Relaxed surfaces of NaScTe2 (P-3m1)

Miller indices refer to the conventional cell with roughly a = 4.2 Å, c = 7.5 Å. A slab's termination, or an adsorbate's site, needn't be the most stable one. Unless it was free, the lattice is the bulk crystal's, which may come from another functional.

A (01-12) slab (6 Na, 6 Sc and 12 Te atoms), relaxed in r2SCAN+rVV10:
24
Lattice="4.1932 0 0 0 10.4418 0 0 0 28.5245" pbc="T T F"
Te 2.097 1.968 7.444
Na 2.097 5.261 7.793
Te 2.097 8.428 7.858
Sc 0 -0.001 7.99
Te 0 4.564 10.038
Sc 2.097 2.52 10.311
Na 0 7.751 10.25
Te 0 0.49 10.767
Te 2.097 7.11 12.658
Sc 0 5.082 12.956
Na 2.097 10.275 13.035
Te 2.097 3.039 13.212
Te 0 9.59 15.313
Na 0 2.354 15.49
Sc 2.097 7.547 15.569
Te 0 5.519 15.866
Te 2.097 1.697 17.757
Sc 0 10.109 18.213
Na 2.097 4.878 18.274
Te 2.097 8.065 18.486
Sc 2.097 2.188 20.535
Te 0 4.201 20.666
Na 0 7.368 20.731
Te 0 0.219 21.081

A (01-11) slab (10 Na, 10 Sc and 20 Te atoms), relaxed in r2SCAN+rVV10:
40
Lattice="8.3863 0 0 -2.0966 8.3349 0 0 0 31.243" pbc="T T F"
Na 0.015 3.56 7.783
Te -0.003 6.438 8.603
Te 4.198 6.42 8.57
Sc 2.141 8.231 9.307
Te 2.102 1.937 9.385
Te 6.282 1.982 9.4
Sc 6.246 8.223 9.362
Na 2.173 4.938 10.547
Na 6.22 4.949 10.571
Te 2.102 7.881 12.099
Te 6.284 7.862 12.141
Sc 2.09 1.612 12.329
Sc 6.296 1.622 12.35
Te 0.004 3.633 12.685
Te 4.189 3.619 12.709
Na 0.014 6.516 14.027
Na 4.179 6.517 14.041
Te 2.098 1.15 15.237
Te 6.288 1.152 15.248
Sc 0.002 3.164 15.61
Sc 4.191 3.164 15.633
Te 2.095 5.178 16.006
Te 6.291 5.176 15.995
Na 2.083 8.147 17.216
Na 6.304 8.146 17.202
Te 0.004 2.709 18.534
Te 4.189 2.696 18.558
Sc 2.104 4.716 18.914
Sc 6.283 4.707 18.893
Te -0.006 6.783 19.144
Te 4.199 6.801 19.102
Na 2.021 1.39 20.696
Na 6.36 1.379 20.672
Te 6.298 4.346 21.843
Te 2.091 4.391 21.858
Sc -0.045 6.432 21.936
Sc 4.237 6.441 21.881
Te 2.1 8.225 22.64
Te 6.285 8.244 22.673
Na 4.178 2.768 23.46

A (01-13) slab (14 Na, 14 Sc and 28 Te atoms), relaxed in r2SCAN+rVV10:
56
Lattice="8.3863 0 0 -2.0966 13.2275 0 0 0 29.3173" pbc="T T F"
Na -0.002 1.682 7.48
Te 2.096 12.024 7.794
Te 6.29 11.962 7.814
Sc 0.04 10.238 8.765
Sc 4.153 10.236 8.762
Te 6.29 8.259 9.046
Te 2.096 8.216 9.054
Na 2.122 5.22 9.639
Na 6.266 5.255 9.639
Te 2.085 1.99 9.766
Te 6.301 1.994 9.767
Sc 4.194 0.034 10.392
Sc 0 0.005 10.505
Te 4.181 11.354 11.348
Te 0.013 11.356 11.352
Na -0.006 8.118 11.531
Na 4.199 8.117 11.531
Te 0 4.944 11.907
Te 4.194 4.938 11.917
Sc 2.091 2.98 12.56
Sc 6.296 2.981 12.56
Te 4.194 1.06 13.199
Te 0 1.053 13.251
Na 2.109 11.12 13.699
Na 6.277 11.106 13.697
Te 2.096 7.934 13.997
Te 6.291 7.933 13.998
Sc 0 5.982 14.659
Sc 4.193 5.982 14.659
Te 2.096 4.03 15.319
Te 6.291 4.03 15.32
Na 6.278 0.843 15.619
Na 2.109 0.857 15.62
Te 0 10.91 16.066
Te 4.193 10.903 16.118
Sc 2.09 8.982 16.757
Sc 6.296 8.983 16.757
Te 0 7.019 17.41
Te 4.193 7.025 17.401
Na 0.006 3.845 17.786
Na 4.187 3.846 17.786
Te -0.013 0.608 17.965
Te 4.206 0.609 17.969
Sc 0 11.958 18.812
Sc 4.193 11.929 18.925
Te 2.085 9.969 19.55
Te 6.302 9.973 19.551
Na 2.12 6.709 19.678
Na 6.265 6.743 19.678
Te 2.096 3.704 20.271
Te 6.29 3.747 20.263
Sc -0.04 1.725 20.552
Sc 4.234 1.727 20.555
Te 2.097 0.001 21.504
Te 4.193 13.167 21.523
Na 0.002 10.281 21.838

A (10-10) slab (4 Na, 4 Sc and 8 Te atoms), relaxed in r2SCAN+rVV10:
16
Lattice="4.1932 0 0 0 7.5022 0 0 0 28.2151" pbc="T T F"
Te 0 5.909 7.44
Na 2.097 3.768 8.53
Sc 2.097 7.227 8.82
Te 0 1.626 9.775
Te 2.097 5.744 11.211
Sc 0 0.004 12.288
Na 0 3.677 12.27
Te 2.097 1.653 13.493
Te 0 5.849 14.722
Na 2.097 3.825 15.946
Sc 2.097 7.498 15.927
Te 0 1.758 17.004
Te 2.097 5.876 18.44
Sc 0 0.276 19.395
Na 0 3.734 19.685
Te 2.097 1.593 20.776
